Relaxed surfaces of Ta2Mn4O9 (P-3c1)

Miller indices refer to the conventional cell with roughly a = 5.3 Å, c = 14.3 Å. A slab's termination, or an adsorbate's site, needn't be the most stable one. Unless it was free, the lattice is the bulk crystal's, which may come from another functional.

A (0001) slab (8 Mn, 18 O and 4 Ta atoms), relaxed in r2SCAN+U:
30
Lattice="5.324 0 0 -2.662 4.6107 0 0 0 28.7227" pbc="T T F"
Mn 0 3.074 8.019
O 3.641 0.106 8.415
O 0.934 1.405 8.415
O 3.412 3.1 8.415
Ta 0 0 9.263
Mn 2.662 1.537 9.815
O 1.491 0.005 10.768
O 4.574 1.289 10.768
O 1.921 3.317 10.768
Mn 0 3.074 11.592
Ta 0 0 12.296
O 0.738 1.543 13.13
O -1.695 3.2 13.13
O 0.957 4.479 13.13
Mn 2.662 1.537 14.072
Mn 0 3.074 14.653
O 1.705 0.132 15.594
O 4.357 1.411 15.594
O 1.924 3.068 15.594
Ta 0 0 16.428
Mn 2.662 1.537 17.133
O 0.741 1.294 17.957
O -1.912 3.322 17.957
O 1.171 4.606 17.957
Mn 0 3.074 18.909
Ta 0 0 19.461
O -0.75 1.511 20.309
O 1.728 3.206 20.309
O -0.979 4.505 20.309
Mn 2.662 1.537 20.706

A (10-12) slab (24 Mn, 54 O and 12 Ta atoms), relaxed in r2SCAN+U:
90
Lattice="5.324 0 0 0 17.0589 0 0 0 27.5906" pbc="T T F"
O 4.294 7.775 7.588
O 3.692 16.305 7.588
Mn 0.002 0.223 8.197
Mn 2.66 8.753 8.197
O 1.677 6.87 8.615
O 0.985 15.399 8.615
O 1.773 1.029 8.831
O 0.889 9.558 8.831
Ta 0.024 7.684 9.08
Ta 2.638 16.213 9.08
Mn 2.698 5.426 9.573
Mn 5.288 13.955 9.573
O 3.357 3.445 9.834
O 4.629 11.974 9.834
O 4.118 0.531 9.874
O 3.868 9.061 9.874
O 4.586 6.131 10.021
O 3.4 14.661 10.021
Ta 2.629 1.831 10.541
Ta 0.033 10.36 10.541
Mn 5.197 4.143 10.669
Mn 2.789 12.672 10.669
O 0.726 8.343 11.026
O 1.936 16.873 11.026
O 0.937 2.448 11.194
O 1.725 10.978 11.194
O 1.648 5.282 11.382
O 1.014 13.811 11.382
Mn 0.001 0.414 11.573
Mn 2.661 8.943 11.573
Mn 5.277 6.818 12.109
Mn 2.709 15.347 12.109
O 3.593 1.786 12.245
O 4.393 10.316 12.245
O 4.345 4.629 12.543
O 3.641 13.159 12.543
O 3.325 7.242 12.695
O 4.661 15.771 12.695
Ta 2.609 5.253 13.027
Ta 0.053 13.783 13.027
Mn 5.281 2.91 13.431
Mn 2.705 11.439 13.431
O 0.772 0.888 13.728
O 1.89 9.418 13.728
O 1.141 6.563 13.796
O 1.521 15.092 13.796
O 1.89 3.707 13.864
O 0.772 12.237 13.864
Mn 2.705 1.686 14.159
Mn 5.281 10.215 14.159
Ta 2.609 7.872 14.564
Ta 0.053 16.402 14.564
O 3.325 5.883 14.896
O 4.661 14.413 14.896
O 4.345 8.496 15.048
O 3.641 17.025 15.048
O 4.393 2.809 15.346
O 3.593 11.339 15.346
Mn 5.277 6.307 15.483
Mn 2.709 14.837 15.483
Mn 2.661 4.182 16.018
Mn 0.001 12.711 16.018
O 1.648 7.843 16.209
O 1.014 16.373 16.209
O 1.725 2.148 16.397
O 0.937 10.677 16.397
O 0.726 4.782 16.565
O 1.936 13.311 16.565
Mn 2.789 0.453 16.922
Mn 5.197 8.983 16.922
Ta 0.033 2.765 17.05
Ta 2.629 11.294 17.05
O 4.586 6.994 17.571
O 3.4 15.523 17.571
O 3.868 4.064 17.717
O 4.118 12.594 17.717
O 4.629 1.151 17.757
O 3.357 9.68 17.757
Mn 2.698 7.699 18.018
Mn 5.288 16.229 18.018
Ta 0.024 5.441 18.511
Ta 2.638 13.971 18.511
O 0.889 3.567 18.76
O 1.773 12.096 18.76
O 1.677 6.255 18.976
O 0.985 14.785 18.976
Mn 2.66 4.373 19.394
Mn 0.002 12.902 19.394
O 4.294 5.35 20.004
O 3.692 13.879 20.004

A (10-13) slab (32 Mn, 72 O and 16 Ta atoms), relaxed in r2SCAN+U:
120
Lattice="5.324 0 0 2.662 19.9324 0 0 0 31.8293" pbc="T T F"
O 6.389 18.909 7.534
O 3.677 17.773 8.269
Mn 2.678 19.679 8.402
Ta 5.344 18.398 8.947
O 1.773 0.327 9.218
O 4.271 6.984 9.232
Mn 2.695 16.383 9.256
O 6.106 16.741 9.55
Mn 2.635 7.809 10.025
O 1.651 5.887 10.07
O 6.771 19.489 10.121
O 3.307 2.313 10.713
Ta 5.321 6.594 10.681
O 3.492 15.348 10.745
Mn 2.654 4.286 10.761
O 6.192 8.482 10.802
O 4.532 18.459 11.021
Ta 2.571 0.586 11.085
O 4.551 4.902 11.304
Mn 5.164 2.832 11.566
Mn 5.25 16.526 11.557
O 3.846 7.794 11.729
Mn 2.598 18.848 11.747
O 6.238 14.319 11.787
O 0.873 1.064 11.852
O 4.625 10.658 12.254
Ta 2.582 14.957 12.345
Mn 5.277 12.666 12.405
O 1.602 3.818 12.511
O 7.184 16.939 12.461
Ta 5.341 8.928 12.636
O 3.537 0.157 12.728
O 6.026 6.858 12.72
O 3.357 13.251 12.885
Mn 2.774 11.148 13.184
Mn 2.641 7.325 13.369
O 1.713 9.394 13.391
O 4.111 16.08 13.358
O 4.31 2.943 13.498
Mn 5.258 5.146 13.498
Mn 5.248 1.035 13.927
O 3.36 18.885 13.908
Ta 2.573 3.417 14.105
O 6.349 12.14 14.117
O 3.311 5.462 14.168
O 4.379 8.549 14.3
O 7.243 15.202 14.349
Ta 2.653 17.198 14.43
O 1.842 1.762 14.619
Mn 5.292 19.552 14.578
Mn 5.311 15.654 15.001
O 1.127 4.576 15.117
O 3.643 11.274 15.108
Mn 2.716 13.471 15.122
O 6.281 17.723 15.124
O 1.884 7.381 15.592
Mn 2.716 9.41 15.672
Ta 5.382 11.763 15.729
O 4.342 0.636 15.814
O 4.665 13.782 15.776
O 3.646 16.832 16.018
O 3.322 3.686 16.056
Ta 2.606 5.705 16.102
Mn 5.272 8.058 16.159
O 6.104 10.086 16.239
Mn 5.272 3.997 16.709
O 4.345 6.194 16.724
O 6.861 12.892 16.715
O 4.369 19.677 16.708
Mn 2.677 1.814 16.83
O 6.146 15.706 17.213
Mn 5.358 17.849 17.254
Ta 5.334 0.27 17.402
O 0.745 2.265 17.483
O 3.609 8.919 17.531
O 1.639 5.328 17.715
O 4.677 12.006 17.663
Ta 5.415 14.051 17.727
Mn 2.74 16.433 17.905
O 7.29 18.515 17.924
Mn 2.73 12.322 18.333
O 3.678 14.525 18.334
O 6.275 8.074 18.44
O 3.877 1.388 18.474
Mn 5.346 10.143 18.463
Mn 5.214 6.32 18.647
O 4.63 4.217 18.946
O 1.962 10.61 19.111
O 4.451 17.311 19.104
Ta 2.647 8.54 19.196
O 6.386 13.65 19.32
O 0.804 0.529 19.371
Mn 2.711 4.802 19.426
Ta 5.406 2.511 19.486
O 3.363 6.81 19.577
O 1.75 3.149 20.045
O 7.115 16.404 19.979
O 4.142 9.674 20.103
Mn 2.728 18.553 20.085
Mn 2.738 0.942 20.274
Mn 2.824 14.636 20.265
O 3.436 12.566 20.527
Ta 5.417 16.883 20.746
O 6.117 18.942 20.811
O 1.796 8.986 21.029
O 4.495 2.12 21.087
Mn 5.334 13.182 21.07
O 4.681 15.155 21.119
Ta 2.667 10.874 21.151
O 3.879 17.912 21.711
Mn 5.353 9.659 21.806
O 6.337 11.581 21.761
O 1.882 0.727 22.282
Mn 5.293 1.085 22.576
O 3.717 10.485 22.599
O 6.215 17.141 22.613
Ta 5.306 19.002 22.885
Mn 2.647 17.722 23.429
O 6.973 19.628 23.562
O 4.261 18.492 24.297

A (10-10) slab (24 Mn, 54 O and 12 Ta atoms), relaxed in r2SCAN+U:
90
Lattice="5.324 0 0 0 14.3517 0 0 0 27.2133" pbc="T T F"
O 3.673 5.945 7.483
O 1.651 13.121 7.483
O 3.987 1.389 7.6
O 1.337 8.565 7.6
Mn 0.176 2.845 7.664
O 2.023 3.561 7.724
Mn 0.006 6.992 7.692
Mn 5.148 10.021 7.664
O 3.301 10.737 7.724
Mn 5.318 14.168 7.692
O 1.104 1.23 8.858
Ta 2.787 5.116 8.864
O 4.22 8.406 8.858
Ta 2.537 12.292 8.864
Ta 2.82 2.075 8.98
O 4.261 3.62 9.042
Ta 2.504 9.251 8.98
O 1.063 10.796 9.042
O 1.063 5.933 9.082
O 4.261 13.108 9.082
O 2.037 3.545 10.262
O 3.287 10.721 10.262
O 3.675 5.935 10.389
O 1.649 13.111 10.389
O 3.51 1.22 10.534
O 1.814 8.396 10.534
Mn 0.068 0.255 10.58
Mn 0.139 4.398 10.559
Mn 5.256 7.431 10.58
Mn 5.185 11.573 10.559
Mn 2.669 6.877 12.037
Mn 2.655 14.053 12.037
Mn 2.716 2.819 12.068
O 0.771 5.933 12.053
Mn 2.608 9.995 12.068
O 4.553 13.108 12.053
O 1.02 1.227 12.194
O 4.304 8.403 12.194
O 4.649 3.583 12.328
O 0.675 10.758 12.328
O 3.653 1.236 13.484
O 1.671 8.412 13.484
Ta 0.033 2.06 13.595
O 1.527 3.588 13.607
Ta 0.033 5.116 13.619
Ta 5.291 9.236 13.595
O 3.797 10.764 13.607
Ta 5.291 12.292 13.619
O 3.653 5.941 13.73
O 1.671 13.116 13.73
O 4.649 3.594 14.885
O 0.675 10.77 14.885
O 1.02 5.95 15.019
O 4.304 13.125 15.019
Mn 2.716 4.357 15.146
Mn 2.608 11.533 15.146
Mn 2.669 0.3 15.177
O 0.771 1.244 15.16
Mn 2.655 7.476 15.177
O 4.553 8.42 15.16
Mn 0.068 6.921 16.634
Mn 5.256 14.097 16.634
Mn 0.14 2.779 16.655
O 3.51 5.956 16.68
Mn 5.184 9.954 16.655
O 1.814 13.132 16.68
O 3.675 1.241 16.825
O 1.649 8.417 16.825
O 2.038 3.631 16.951
O 3.286 10.807 16.951
O 1.063 1.244 18.132
O 4.261 8.419 18.132
O 4.261 3.556 18.172
Ta 2.821 5.101 18.234
O 1.063 10.732 18.172
Ta 2.503 12.277 18.234
Ta 2.787 2.06 18.35
Ta 2.537 9.236 18.35
O 1.105 5.945 18.356
O 4.219 13.121 18.356
Mn 0.005 0.184 19.522
O 2.024 3.615 19.489
Mn 0.176 4.331 19.549
Mn 5.319 7.359 19.522
O 3.3 10.791 19.489
Mn 5.148 11.506 19.549
O 3.987 5.786 19.613
O 1.337 12.962 19.613
O 3.674 1.231 19.731
O 1.65 8.407 19.731
